Relaxed point defects in In3GeCaN5 (C2221)

Each is one defect in a periodic cell, named by the atoms that it adds and removes. Nearby atoms may have rearranged, and its site needn't be the most stable one. Unless it was free, the lattice is the bulk crystal's, which may come from another functional.

N in place of one In atom (Ca8Ge8In23N41, charge -2), loosely relaxed in r2SCAN:
80
Lattice="10.2881 0 0 5.1441 0 10.2671 -2.572 -11.2014 0" pbc="T T T"
N 6.264 -0.071 0.017
N 1.202 -8.767 0.096
N -1.124 -6.776 0.173
N 4.138 -6.72 0.186
N 6.173 -9.228 0.658
In 2.644 -5.517 1.226
In 7.689 -1.191 1.203
In 2.495 -1.078 1.221
In 2.539 -9.966 1.297
Ge 0.081 -7.771 1.266
In 7.714 -5.591 1.257
Ca 0.045 -3.596 1.258
Ca 5.136 -3.442 1.288
Ge 5.055 -7.757 1.421
N 6.658 -9.701 1.84
N 1.113 -6.532 2.247
N 6.335 -10.928 2.323
N 6.216 -6.671 2.383
N 3.896 -8.756 2.507
N 9.465 -8.676 2.528
N 3.926 -0.052 2.539
N 1.427 -2.369 2.685
N 6.619 -2.336 2.696
N 8.788 -4.479 2.763
N 3.68 -4.443 2.794
Ca 7.675 -8.036 3.631
In 10.307 -1.055 3.698
In 0.099 -9.994 3.823
In 10.2 -5.712 3.836
Ge 7.745 -3.341 3.814
In 5.102 -1.262 3.843
In 4.937 -10.012 3.944
Ca 2.476 -7.531 3.87
In 5.18 -5.559 3.9
Ge 2.519 -3.42 3.857
N 1.463 -4.587 4.93
N 6.663 -4.378 4.946
N 8.87 -2.228 4.853
N 3.626 -2.386 4.986
N 8.958 -11.13 5.07
N 6.28 -0.069 5.195
N 6.215 -8.887 5.281
N 1.181 -8.82 5.327
N 9.171 -6.866 5.363
N 4.075 -6.712 5.356
Ca 10.312 -3.381 6.316
In 7.726 -9.964 6.408
Ge 5.15 -7.821 6.415
In 7.736 -5.613 6.363
Ca 5.125 -3.451 6.429
In 7.718 -1.165 6.389
In 12.858 -1.108 6.391
In 2.584 -9.957 6.471
Ge 10.317 -7.881 6.477
In 2.561 -5.677 6.509
N 6.252 -6.732 7.455
N 9.202 -8.902 7.616
N 4.065 -8.819 7.584
N 9.097 -0.04 7.644
N 11.465 -6.924 7.65
N 3.913 0.001 7.738
N 8.886 -4.472 7.832
N 6.634 -2.391 7.807
N 11.764 -2.35 7.83
N 3.659 -4.462 7.896
In 5.099 -5.677 8.942
Ge 7.739 -3.424 8.918
In 10.219 -10.199 9.05
In 5.244 -10.062 8.971
Ca 7.766 -7.649 8.959
In 10.38 -5.59 8.96
Ge 12.889 -3.364 8.968
In 10.237 -1.29 8.962
In 5.229 -1.187 9.015
Ca 12.902 -8.246 9.32
N 6.656 -4.539 9.949
N 11.783 -4.399 10.072
N 8.796 -2.416 10.108
N 14.025 -2.377 10.11
N 3.851 -11.106 10.175

N in place of one In atom (Ca8Ge8In23N41, charge -4), loosely relaxed in r2SCAN:
80
Lattice="10.2881 0 0 5.1441 0 10.2671 -2.572 -11.2014 0" pbc="T T T"
N 6.279 -0.117 0.044
N 1.195 -8.764 0.122
N -1.135 -6.761 0.18
N 4.139 -6.716 0.165
N 6.073 -9.154 0.587
In 2.754 -5.405 1.151
In 2.472 -1.128 1.224
In 2.549 -9.985 1.306
Ge 0.171 -7.641 1.252
In 7.664 -5.609 1.273
Ca 0.057 -3.739 1.306
Ca 5.182 -3.345 1.285
In 7.781 -1.168 1.259
Ge 5.025 -7.803 1.402
N 6.811 -9.68 1.723
N 1.128 -6.265 2.104
N 6.278 -10.815 2.385
N 6.211 -6.739 2.394
N 3.812 -8.697 2.532
N 3.89 -0.053 2.535
N 1.422 -2.431 2.677
N 6.643 -2.308 2.736
N 9.779 -8.268 2.819
N 8.742 -4.536 2.798
N 3.755 -4.403 2.782
Ca 7.634 -8.251 3.505
In 10.261 -1.055 3.618
Ca 2.365 -7.442 3.825
In 10.089 -5.905 3.806
Ge 2.509 -3.472 3.848
Ge 7.737 -3.362 3.841
In 0.135 -9.975 3.86
In 4.896 -9.998 3.92
In 5.195 -5.602 3.897
In 5.08 -1.262 3.86
N 1.459 -4.701 4.873
N 8.884 -2.259 4.865
N 8.933 -11.119 5.01
N 6.638 -4.393 4.968
N 3.587 -2.405 4.986
N 6.261 -0.063 5.209
N 6.189 -8.864 5.271
N 4.04 -6.735 5.342
N 1.203 -8.814 5.383
N 9.129 -6.91 5.448
Ca 10.336 -3.453 6.267
In 7.728 -9.947 6.376
Ge 5.127 -7.824 6.41
In 7.714 -5.631 6.376
Ca 5.104 -3.439 6.42
In 7.741 -1.152 6.372
In 12.824 -1.1 6.382
In 2.583 -9.969 6.518
Ge 10.318 -7.891 6.528
In 2.535 -5.712 6.511
N 6.226 -6.745 7.472
N 9.199 -8.932 7.641
N 4.071 -8.824 7.605
N 9.118 -0.02 7.638
N 11.472 -6.942 7.7
N 8.889 -4.464 7.806
N 6.631 -2.373 7.771
N 11.755 -2.387 7.817
N 3.911 -0.049 7.753
N 3.643 -4.472 7.883
In 5.088 -5.658 8.933
Ge 7.744 -3.398 8.87
In 10.25 -1.294 8.944
In 5.249 -10.074 8.976
Ca 7.767 -7.658 8.959
In 10.377 -5.582 8.95
Ge 12.892 -3.37 8.975
In 5.241 -1.21 9.04
In 10.245 -10.194 9.083
Ca 12.914 -8.284 9.369
N 6.665 -4.504 9.892
N 11.773 -4.398 10.079
N 8.8 -2.425 10.09
N 14.051 -2.422 10.125
N 3.874 -11.12 10.185

N in place of one In atom (Ca8Ge8In23N41, charge +3, atomic moments summing to 0.7 μB), loosely relaxed in r2SCAN:
80
Lattice="10.2881 0 0 5.1441 0 10.2671 -2.572 -11.2014 0" pbc="T T T"
N 6.335 -0.015 0.005
N 1.103 -8.859 0.122
N 4.206 -6.891 0.197
N -1.129 -6.741 0.164
N -2.124 -10.873 0.465
N 6.4 -9.346 0.493
N 7.085 -10.378 1.09
Ge 0.034 -7.745 1.219
In 2.674 -5.629 1.237
In 7.641 -1.241 1.222
In 2.541 -9.989 1.294
In 7.686 -5.586 1.275
Ca 0.019 -3.605 1.258
Ca 5.084 -3.385 1.284
Ge 5.151 -7.907 1.442
In 2.467 -1.12 1.39
N 6.587 -10.986 2.239
N 1.091 -6.646 2.283
N 6.267 -6.788 2.392
N 3.953 -8.862 2.481
N 9.397 -8.693 2.542
N 3.895 -0.015 2.561
N 1.425 -2.429 2.713
N 6.611 -2.331 2.717
N 3.682 -4.496 2.764
N 8.781 -4.487 2.775
In 10.328 -1.161 3.74
Ge 7.739 -3.359 3.835
In 0.089 -10.038 3.905
In 5.086 -9.999 3.878
Ca 7.737 -7.766 3.868
Ca 2.531 -7.604 3.862
In 5.193 -5.574 3.868
In 10.266 -5.613 3.857
Ge 2.565 -3.447 3.858
In 5.13 -1.241 3.859
N 1.496 -4.533 4.944
N 8.847 -2.23 4.883
N 6.663 -4.409 4.952
N 3.673 -2.389 4.963
N 8.953 -11.186 5.081
N 6.359 -0.004 5.119
N 6.252 -8.865 5.277
N 1.147 -8.804 5.308
N 4.081 -6.695 5.335
N 9.228 -6.74 5.387
In 2.584 -9.956 6.401
In 7.748 -9.968 6.378
Ge 5.159 -7.781 6.382
In 7.745 -5.564 6.436
Ca 5.149 -3.445 6.439
Ca 10.291 -3.417 6.367
In 12.843 -1.191 6.376
In 7.708 -1.137 6.395
Ge 10.325 -7.812 6.464
In 2.577 -5.636 6.486
N 4.024 -8.8 7.53
N 6.263 -6.753 7.48
N 9.197 -8.868 7.564
N 11.448 -6.834 7.607
N 6.508 -11.198 7.662
N 3.915 0 7.67
N 3.656 -4.435 7.911
N 8.844 -4.398 7.925
N 6.588 -2.254 7.92
N 11.74 -2.329 7.862
In 5.298 -9.877 8.815
In 10.207 -10.182 8.919
In 5.117 -5.639 8.938
Ca 7.782 -7.684 8.979
In 10.34 -5.601 8.986
Ge 7.693 -3.361 9.002
Ge 12.843 -3.383 8.984
In 5.062 -1.204 9.003
In 10.234 -1.244 8.978
Ca 12.838 -8.023 9.156
N 6.681 -4.56 10.015
N 11.737 -4.402 10.101
N 13.978 -2.377 10.136
N 8.692 -2.224 10.153

N in place of one In atom (Ca8Ge8In23N41, charge +1, atomic moments summing to 0.7 μB), loosely relaxed in r2SCAN:
80
Lattice="10.2881 0 0 5.1441 0 10.2671 -2.572 -11.2014 0" pbc="T T T"
N 1.102 -8.84 0.15
N 4.219 -6.922 0.183
N -1.108 -6.722 0.205
N -2.039 -10.938 0.383
N 6.44 -9.36 0.439
N 7.187 -10.346 1.095
In 2.689 -5.643 1.239
In 7.678 -1.225 1.218
In 2.549 -10 1.282
Ge -0.015 -7.794 1.327
In 7.689 -5.572 1.284
Ca 0.028 -3.598 1.27
Ca 5.065 -3.318 1.273
Ge 5.213 -7.942 1.405
In 2.39 -0.992 1.362
N 6.606 -11.06 2.188
N 1.144 -6.655 2.291
N 6.269 -6.782 2.387
N 4.009 -8.893 2.451
N 9.28 -8.723 2.522
N 1.317 -11.189 2.574
N 3.704 -4.472 2.747
N 1.439 -2.397 2.7
N 6.61 -2.325 2.718
N 8.791 -4.488 2.797
In 10.329 -1.133 3.729
In 5.149 -10.032 3.844
Ca 2.562 -7.676 3.844
In 10.292 -5.658 3.846
Ge 2.571 -3.427 3.835
Ge 7.734 -3.35 3.84
In 0.02 -9.942 3.858
Ca 7.776 -7.764 3.852
In 5.193 -5.579 3.854
In 5.119 -1.216 3.853
N 1.505 -4.521 4.926
N 8.843 -2.216 4.888
N 6.656 -4.406 4.96
N 3.673 -2.386 4.961
N 3.796 -11.184 5.109
N 8.943 -11.173 5.091
N 6.259 -8.869 5.277
N 1.153 -8.798 5.324
N 4.085 -6.716 5.326
N 9.239 -6.709 5.422
Ca 10.28 -3.435 6.346
In 2.574 -9.961 6.415
In 7.738 -9.968 6.402
Ge 5.16 -7.802 6.391
In 7.736 -5.561 6.45
Ca 5.13 -3.445 6.448
In 12.831 -1.177 6.363
In 7.694 -1.124 6.405
Ge 10.328 -7.816 6.478
In 2.571 -5.652 6.461
N 4.026 -8.808 7.549
N 6.255 -6.754 7.488
N 9.201 -8.874 7.578
N 11.45 -6.828 7.616
N 3.903 -0.032 7.649
N 6.465 -11.17 7.688
N 11.72 -2.35 7.843
N 3.64 -4.468 7.908
N 8.839 -4.382 7.933
N 6.568 -2.261 7.908
In 5.214 -9.912 8.924
In 10.25 -10.169 8.954
Ca 7.761 -7.719 8.993
In 5.118 -5.647 8.966
In 10.324 -5.606 8.99
Ge 12.824 -3.402 8.976
Ge 7.681 -3.34 9.005
In 5.053 -1.192 9.036
In 10.216 -1.238 8.962
Ca 12.856 -7.989 9.181
N 6.688 -4.553 10.02
N 11.71 -4.404 10.106
N 13.962 -2.427 10.122
N 8.653 -2.18 10.154
N 11.468 -0.041 10.255

N in place of one In atom (Ca8Ge8In23N41, charge -1, atomic moments summing to 0.7 μB), loosely relaxed in r2SCAN:
80
Lattice="10.2881 0 0 5.1441 0 10.2671 -2.572 -11.2014 0" pbc="T T T"
N 6.264 -0.062 0.001
N 1.195 -8.767 0.086
N -1.125 -6.772 0.177
N 4.143 -6.734 0.195
N 6.146 -9.222 0.667
In 2.649 -5.52 1.227
In 7.694 -1.185 1.191
In 2.497 -1.085 1.217
In 2.535 -9.956 1.287
Ge 0.08 -7.771 1.27
In 7.711 -5.587 1.258
Ca 0.041 -3.588 1.254
Ca 5.139 -3.439 1.291
Ge 5.058 -7.769 1.434
N 6.647 -9.709 1.852
N 1.108 -6.526 2.247
N 6.315 -10.947 2.349
N 6.219 -6.675 2.389
N 3.885 -8.758 2.518
N 9.465 -8.688 2.521
N 3.93 -0.054 2.527
N 1.428 -2.361 2.684
N 6.629 -2.324 2.691
N 8.79 -4.477 2.762
N 3.675 -4.436 2.796
Ca 7.687 -8.018 3.643
In 10.303 -1.059 3.698
In 0.099 -10.001 3.819
In 10.207 -5.691 3.842
Ge 7.743 -3.342 3.811
In 5.111 -1.264 3.832
In 4.951 -9.992 3.941
Ca 2.457 -7.54 3.875
In 5.176 -5.558 3.9
Ge 2.517 -3.409 3.86
N 8.866 -2.225 4.849
N 1.464 -4.566 4.938
N 6.666 -4.386 4.941
N 3.633 -2.37 4.979
N 8.956 -11.135 5.064
N 6.292 -0.054 5.18
N 6.215 -8.877 5.284
N 1.172 -8.845 5.333
N 9.189 -6.859 5.358
N 4.065 -6.712 5.35
Ca 10.297 -3.387 6.334
In 7.728 -9.961 6.4
Ge 5.141 -7.814 6.418
In 7.743 -5.618 6.36
Ca 5.122 -3.463 6.419
In 7.72 -1.167 6.391
In 12.854 -1.112 6.387
In 2.59 -9.949 6.481
Ge 10.324 -7.878 6.479
In 2.552 -5.68 6.512
N 6.25 -6.727 7.452
N 9.203 -8.908 7.609
N 4.07 -8.827 7.59
N 9.108 -0.039 7.634
N 11.472 -6.932 7.655
N 3.922 -0.012 7.733
N 8.875 -4.487 7.844
N 6.628 -2.394 7.797
N 11.769 -2.343 7.829
N 3.654 -4.463 7.894
In 5.094 -5.675 8.943
Ge 7.737 -3.421 8.919
In 10.231 -10.192 9.039
In 5.243 -10.073 8.969
Ca 7.771 -7.64 8.954
In 10.38 -5.602 8.956
Ge 12.889 -3.363 8.968
In 10.231 -1.3 8.96
In 5.239 -1.185 9.023
Ca 12.907 -8.262 9.343
N 6.656 -4.538 9.953
N 11.782 -4.404 10.065
N 8.798 -2.42 10.109
N 14.03 -2.37 10.099
N 3.858 -11.109 10.187

Ca in place of one N atom (Ca9Ge8In24N39, charge +1), loosely relaxed in r2SCAN:
80
Lattice="10.2881 0 0 5.1441 0 10.2671 -2.572 -11.2014 0" pbc="T T T"
N 3.805 -11.152 0.001
N -1.361 -11.129 0.023
N 1.133 -8.767 0.04
N -1.03 -6.479 0.005
N 6.326 -8.811 0.216
N 4.04 -6.723 0.165
Ge -0.108 -7.718 1.029
In 2.563 -9.888 1.23
Ge 5.145 -7.787 1.248
In 7.74 -5.596 1.249
Ca 5.121 -3.605 1.2
Ca 0.024 -3.528 1.248
In 2.561 -1.177 1.156
In 7.703 -1.178 1.227
In 2.531 -5.649 1.268
In 7.86 -9.882 1.51
N 6.124 -6.582 2.287
N 4.038 -8.799 2.399
N 1.045 -6.798 2.399
N 3.984 -0.063 2.429
N 8.979 -0.026 2.52
N 6.598 -2.496 2.608
N 1.415 -2.253 2.704
N 8.814 -4.502 2.765
N 3.555 -4.389 2.753
Ca 10.041 -8.421 3.589
In 5.299 -1.231 3.702
In 5.138 -10.061 3.809
In 4.997 -5.521 3.815
Ge 7.671 -3.459 3.807
Ge 2.515 -3.277 3.829
In 10.091 -1.278 3.82
Ca 2.657 -7.804 3.895
In 10.342 -5.461 3.877
In -0.019 -11.197 4.033
Ca 7.312 -7.433 3.986
N 6.601 -4.57 4.877
N 3.591 -2.057 4.864
N 11.773 -4.342 4.981
N 8.705 -2.437 4.97
N 6.378 -0.028 5.109
N 9.248 -6.87 5.219
N 1.067 -9.042 5.252
N 6.202 -8.886 5.296
N 4.035 -6.719 5.332
N 11.284 -0.405 5.434
Ca 5.155 -3.304 6.278
In 2.583 -10.032 6.424
In 7.691 -10.007 6.422
Ge 10.327 -7.915 6.429
Ge 5.118 -7.816 6.411
In 2.566 -5.556 6.413
In 7.782 -5.572 6.377
Ca 10.296 -3.266 6.435
In 7.711 -1.155 6.426
In 12.861 -1.236 6.701
N 11.401 -6.777 7.441
N 6.268 -6.724 7.401
N 9.194 -8.893 7.546
N 4.008 -8.83 7.53
N 9.024 -0.004 7.719
N 1.385 -11.2 7.778
N 8.856 -4.47 7.839
N 3.686 -4.307 7.756
N 6.598 -2.388 7.844
N 11.714 -2.398 8.009
In 5.207 -5.451 8.781
Ca 7.731 -7.69 8.906
In 10.305 -5.638 8.924
Ge 7.753 -3.404 8.94
In 5.124 -10.031 8.962
Ca 12.887 -7.716 8.995
Ge 12.886 -3.425 9.011
In 5.178 -1.232 9.049
In 10.273 -1.172 9.028
In 10.346 -10.005 9.057
N 11.808 -4.561 10.003
N 6.678 -4.479 10.018
N 8.848 -2.396 10.079
N 13.999 -2.407 10.133

Ca in place of one N atom (Ca9Ge8In24N39, charge +3), loosely relaxed in r2SCAN:
80
Lattice="10.2881 0 0 5.1441 0 10.2671 -2.572 -11.2014 0" pbc="T T T"
N 6.396 -0.013 0.007
N 1.126 -8.917 0.104
N 6.188 -8.772 0.19
N -1.065 -6.799 0.157
N 4.119 -6.508 0.345
In 7.649 -10.148 1.109
Ge -0.014 -7.884 1.24
Ca 5.298 -3.765 1.186
In 2.608 -10.02 1.292
Ge 5.131 -7.733 1.344
In 7.79 -5.654 1.286
Ca -0.066 -3.437 1.307
In 7.652 -1.219 1.321
In 2.501 -5.532 1.372
In 3.022 -1.932 1.868
N 9.153 -9.007 2.254
N 1.044 -6.789 2.346
N 3.982 -8.803 2.416
N 6.227 -6.632 2.408
N 3.94 -0.107 2.548
N 8.998 -0.022 2.548
N 3.589 -4.184 2.737
N 6.549 -2.465 2.721
N 8.775 -4.47 2.813
N 1.313 -2.483 2.917
Ca 7.695 -7.862 3.738
In -0.035 -10.12 3.77
In 5.08 -10.071 3.806
In 10.219 -5.677 3.84
In 5.151 -5.399 3.821
Ca 2.508 -7.736 3.865
Ge 7.698 -3.389 3.911
In 5.188 -1.294 3.918
In 10.195 -1.183 3.889
Ge 2.458 -3.459 4.08
N 11.712 -4.64 4.998
N 6.579 -4.382 5.05
N 8.773 -2.324 5.046
N 8.902 -11.179 5.119
N 3.639 -2.367 5.059
N 1.01 -8.883 5.229
N 6.2 -8.868 5.221
N 4.027 -6.568 5.173
N 6.341 -0.01 5.17
N 9.099 -6.804 5.296
Ge 5.051 -7.713 6.141
In 2.46 -9.994 6.376
In 7.746 -9.906 6.379
Ge 10.231 -7.834 6.378
In 7.642 -5.684 6.396
Ca 10.202 -3.562 6.407
In 12.8 -1.124 6.414
In 2.592 -5.633 6.472
In 7.738 -1.049 6.466
Ca 5.215 -3.222 6.563
N 3.847 -8.632 7.306
N 11.325 -6.759 7.446
N 6.17 -6.967 7.517
N 9.11 -8.763 7.589
N 11.525 -11.153 7.705
N 6.493 -11.061 7.798
N 3.752 -4.457 7.842
N 11.745 -2.464 7.782
N 8.689 -4.527 7.925
N 6.667 -2.042 8.151
In 5.543 -9.089 8.413
In 10.302 -5.607 8.928
Ge 12.901 -3.446 8.934
In 10.47 -1.247 8.935
In 10.233 -9.954 9.011
Ca 12.774 -7.717 8.99
In 5.13 -5.626 8.973
Ge 7.686 -3.401 9.04
Ca 7.875 -7.489 9.099
In 4.931 -1.019 9.18
Ca 7.781 -0.325 9.749
N 11.899 -4.633 9.944
N 6.582 -4.47 10.089
N 8.896 -2.371 10.145
N 13.884 -2.396 10.122

Ca in place of one N atom (Ca9Ge8In24N39, charge +5), relaxed in r2SCAN:
80
Lattice="10.2881 0 0 5.1441 0 10.2671 -2.572 -11.2014 0" pbc="T T T"
N 6.387 -0.016 0.015
N 1.122 -8.898 0.133
N 6.164 -8.771 0.144
N -1.072 -6.799 0.16
N 4.102 -6.516 0.335
Ge 0.007 -7.838 1.248
Ca 5.287 -3.669 1.168
In 2.579 -10.027 1.291
Ge 5.087 -7.731 1.338
In 7.777 -5.668 1.292
Ca -0.059 -3.475 1.34
In 7.641 -1.189 1.334
In 2.509 -5.517 1.375
In 7.464 -9.77 1.459
In 3.009 -1.827 1.847
N 9.182 -8.945 2.326
N 3.981 -8.821 2.407
N 1.065 -6.771 2.359
N 6.242 -6.715 2.389
N 3.952 -0.072 2.596
N 9.013 -0.03 2.557
N 3.617 -4.184 2.715
N 6.576 -2.461 2.725
N 8.791 -4.518 2.804
N 1.333 -2.457 2.894
In -0.012 -10.108 3.829
In 5.078 -10.027 3.833
In 5.149 -5.454 3.76
Ca 2.523 -7.729 3.876
Ca 7.736 -7.702 3.863
In 10.263 -5.657 3.861
Ge 7.722 -3.428 3.883
In 5.209 -1.287 3.912
In 10.218 -1.199 3.907
Ge 2.495 -3.442 4.044
N 1.456 -4.595 4.987
N 6.641 -4.505 4.969
N 3.667 -2.362 5.049
N 8.79 -2.36 5.027
N 8.901 -11.178 5.135
N 3.792 -11.2 5.153
N 6.223 -8.839 5.228
N 4.042 -6.549 5.198
N 1.04 -8.874 5.261
N 9.177 -6.747 5.362
Ge 5.061 -7.703 6.165
In 2.496 -9.993 6.368
In 7.752 -9.894 6.39
Ge 10.274 -7.822 6.412
In 7.669 -5.694 6.434
Ca 10.214 -3.58 6.417
Ca 5.247 -3.407 6.398
In 12.781 -1.157 6.387
In 7.763 -1.056 6.391
In 2.602 -5.594 6.47
N 3.866 -8.649 7.327
N 6.175 -6.958 7.54
N 11.357 -6.723 7.463
N 9.14 -8.772 7.602
N 11.561 -11.161 7.709
N 6.459 -11.064 7.785
N 11.731 -2.441 7.813
N 8.697 -4.521 7.938
N 3.759 -4.389 7.865
N 6.649 -2.104 8.075
In 5.557 -9.071 8.451
In 4.737 -1.486 8.788
In 10.288 -5.625 8.938
In 10.428 -1.208 8.933
In 10.225 -10.003 9.002
Ca 12.784 -7.698 8.975
In 5.121 -5.617 8.983
Ge 12.829 -3.483 8.956
Ge 7.682 -3.438 9.049
Ca 7.88 -7.518 9.111
Ca 7.61 -0.412 9.548
N 11.865 -4.66 9.973
N 6.569 -4.468 10.097
N 8.831 -2.309 10.118
N 13.846 -2.442 10.185

Ca in place of one N atom (Ca9Ge8In24N39, charge -1), loosely relaxed in r2SCAN:
80
Lattice="10.2881 0 0 5.1441 0 10.2671 -2.572 -11.2014 0" pbc="T T T"
N 6.271 -8.764 0.132
N 1.045 -8.804 0.163
N 4.041 -6.767 0.162
N -1.034 -6.541 0.238
Ca 0.258 -1.47 1.047
In 7.825 -9.823 1.236
In 2.666 -5.56 1.224
In 2.6 -9.906 1.26
Ge 5.131 -7.811 1.268
Ge 0.01 -7.705 1.29
In 7.604 -5.621 1.303
Ca -0.044 -4.259 1.321
Ca 5.161 -3.514 1.305
In 7.612 -1.183 1.263
In 2.89 -0.906 1.307
N 1.078 -6.549 2.318
N 4.062 -8.834 2.41
N 6.164 -6.728 2.375
N 9.178 -8.634 2.481
N 9.14 -0.058 2.466
N 1.542 -11.045 2.738
N 1.336 -2.53 2.701
N 6.591 -2.386 2.747
N 3.662 -4.49 2.785
N 8.68 -4.623 2.904
In 5.185 -10.08 3.805
In -0.017 -9.973 3.836
Ca 2.561 -7.687 3.777
Ge 2.528 -3.43 3.829
Ca 7.684 -7.607 3.908
In 5.111 -5.613 3.89
Ge 7.68 -3.419 3.895
In 10.268 -1.272 3.941
In 5.19 -1.22 3.928
In 10.274 -5.656 3.978
N 3.63 -2.363 4.925
N 1.502 -4.514 4.966
N 6.559 -4.463 4.976
N 8.813 -2.416 5.023
N 8.912 -11.159 5.089
N 3.858 -11.183 5.166
N 1.102 -8.733 5.241
N 6.262 -8.855 5.253
N 4.039 -6.794 5.333
N 9.173 -6.722 5.433
In 2.586 -9.874 6.346
In 12.792 -1.16 6.339
In 7.708 -9.965 6.425
Ge 5.151 -7.858 6.405
In 2.577 -5.653 6.423
Ca 10.323 -3.488 6.446
Ca 5.083 -3.425 6.403
In 7.758 -1.139 6.434
Ge 10.284 -7.814 6.455
In 7.702 -5.532 6.457
N 1.229 -11.123 7.488
N 6.257 -6.771 7.459
N 11.393 -6.761 7.529
N 4.045 -8.824 7.572
N 9.179 -8.846 7.56
N 6.492 -11.178 7.734
N 6.63 -2.411 7.791
N 3.655 -4.495 7.881
N 8.839 -4.449 7.905
N 11.791 -2.366 7.855
In 5.222 -0.956 8.647
In 5.199 -5.59 8.871
In 10.334 -10.022 8.972
Ca 7.681 -7.792 8.967
Ca 12.931 -7.668 9.009
In 10.286 -5.618 8.973
Ge 7.763 -3.351 8.976
Ge 12.894 -3.401 8.986
In 10.317 -1.22 8.962
In 4.992 -10.193 9.093
N 6.685 -4.467 9.992
N 11.771 -4.476 10.047
N 8.919 -2.398 10.125
N 14.022 -2.438 10.146
N 8.948 -11.165 10.245

Ca in place of one N atom (Ca9Ge8In24N39, charge +2, atomic moments summing to 0.6 μB), loosely relaxed in r2SCAN:
80
Lattice="10.2881 0 0 5.1441 0 10.2671 -2.572 -11.2014 0" pbc="T T T"
N -1.376 -11.132 0.008
N 1.121 -8.83 0.046
N -1.023 -6.545 0.047
N 6.291 -8.773 0.161
N 4.001 -6.719 0.164
Ge -0.072 -7.778 1.024
In 2.581 -9.904 1.244
Ge 5.122 -7.771 1.238
In 7.733 -5.617 1.242
Ca 5.118 -3.608 1.175
In 7.726 -1.17 1.216
In 2.542 -1.133 1.211
In 2.496 -5.659 1.274
Ca 0.005 -3.496 1.268
In 7.792 -9.833 1.393
N 6.099 -6.571 2.269
N 4.046 -8.802 2.387
N 1.012 -6.906 2.418
N 6.454 -11.193 2.503
N 3.997 -0.054 2.47
N 6.64 -2.526 2.585
N 3.522 -4.368 2.719
N 1.406 -2.249 2.7
N 8.829 -4.558 2.763
Ca 9.863 -8.474 3.627
In 5.386 -1.263 3.686
In 5.192 -10.017 3.796
In 4.929 -5.493 3.779
Ge 7.71 -3.486 3.8
Ge 2.506 -3.254 3.818
In 10.156 -1.228 3.819
Ca 2.63 -7.873 3.899
In 10.36 -5.502 3.877
Ca 7.236 -7.16 4.103
In 0.279 -11.147 4.236
N 6.629 -4.629 4.849
N 8.735 -2.422 4.941
N 3.628 -2.076 4.885
N 1.49 -4.345 4.958
N 6.398 0.001 5.083
N 1.05 -9.08 5.246
N 9.251 -6.865 5.244
N 6.239 -8.843 5.276
N 4.032 -6.723 5.305
N 11.376 -0.263 5.34
Ca 5.163 -3.364 6.283
In 2.61 -10.039 6.446
In 7.691 -9.98 6.413
Ge 10.318 -7.917 6.44
Ge 5.125 -7.804 6.4
In 2.564 -5.556 6.389
Ca 10.282 -3.313 6.423
In 7.71 -1.166 6.398
In 7.786 -5.53 6.46
In 12.831 -1.249 6.738
N 11.397 -6.773 7.42
N 6.254 -6.705 7.412
N 4.024 -8.827 7.522
N 9.185 -8.88 7.553
N 9.038 -0.018 7.681
N 3.677 -4.344 7.772
N 6.598 -2.398 7.83
N 3.948 -0.003 7.769
N 8.862 -4.436 7.89
N 11.68 -2.419 8.001
In 5.185 -5.469 8.824
In 5.12 -10.069 8.937
Ca 7.704 -7.722 8.915
In 10.295 -5.663 8.928
In 10.325 -10.005 9.039
Ca 12.884 -7.69 8.967
Ge 7.736 -3.38 8.977
Ge 12.871 -3.44 9.005
In 5.175 -1.249 9.031
In 10.249 -1.178 9.035
N 11.811 -4.592 9.99
N 6.647 -4.474 10.037
N 8.818 -2.359 10.113
N 13.986 -2.412 10.113
N 8.948 -11.165 10.264

Ca in place of one N atom (Ca9Ge8In24N39, charge +4, atomic moments summing to 0.6 μB), loosely relaxed in r2SCAN:
80
Lattice="10.2881 0 0 5.1441 0 10.2671 -2.572 -11.2014 0" pbc="T T T"
N 6.397 -0.016 0.008
N 1.124 -8.917 0.11
N 6.177 -8.764 0.165
N -1.066 -6.798 0.159
N 4.121 -6.502 0.342
In 7.566 -10.004 1.242
Ge -0.003 -7.869 1.235
Ca 5.297 -3.758 1.181
In 2.603 -10.022 1.289
Ge 5.119 -7.724 1.347
In 7.793 -5.656 1.292
Ca -0.058 -3.455 1.323
In 7.636 -1.22 1.326
In 2.503 -5.529 1.377
In 3.033 -1.915 1.868
N 9.166 -8.998 2.269
N 3.988 -8.809 2.41
N 1.048 -6.787 2.35
N 6.236 -6.651 2.404
N 8.996 -0.036 2.549
N 3.946 -0.097 2.559
N 3.594 -4.182 2.733
N 6.552 -2.468 2.722
N 8.781 -4.48 2.813
N 1.322 -2.472 2.91
In -0.021 -10.125 3.79
In 5.077 -10.056 3.817
Ca 7.71 -7.817 3.781
In 10.23 -5.671 3.847
In 5.15 -5.413 3.807
Ca 2.511 -7.739 3.865
Ge 7.704 -3.398 3.904
In 5.196 -1.29 3.918
In 10.204 -1.193 3.898
Ge 2.465 -3.455 4.073
N 11.717 -4.627 4.996
N 6.595 -4.414 5.027
N 8.774 -2.328 5.042
N 8.901 -11.178 5.124
N 3.647 -2.365 5.054
N 1.016 -8.88 5.238
N 6.206 -8.863 5.225
N 4.029 -6.568 5.174
N 6.348 -0.006 5.167
N 9.119 -6.788 5.313
Ge 5.052 -7.709 6.146
In 2.476 -9.983 6.369
In 7.748 -9.905 6.386
Ge 10.24 -7.829 6.387
In 7.649 -5.686 6.404
Ca 10.204 -3.563 6.41
In 12.793 -1.137 6.402
In 7.75 -1.041 6.449
In 2.595 -5.624 6.465
Ca 5.227 -3.278 6.51
N 3.854 -8.635 7.315
N 11.33 -6.744 7.446
N 6.173 -6.967 7.521
N 9.114 -8.76 7.594
N 11.532 -11.14 7.701
N 6.483 -11.064 7.802
N 3.756 -4.448 7.842
N 11.747 -2.456 7.791
N 8.687 -4.52 7.927
N 6.663 -2.053 8.138
In 5.555 -9.081 8.418
In 10.299 -5.606 8.925
Ge 12.884 -3.465 8.93
In 10.46 -1.242 8.937
In 10.218 -9.963 9.005
Ca 12.779 -7.695 8.98
In 5.13 -5.626 8.973
In 4.857 -1.191 9.024
Ca 7.876 -7.485 9.104
Ge 7.688 -3.413 9.052
Ca 7.734 -0.333 9.721
N 11.898 -4.645 9.949
N 6.579 -4.475 10.092
N 8.882 -2.356 10.141
N 13.87 -2.42 10.148
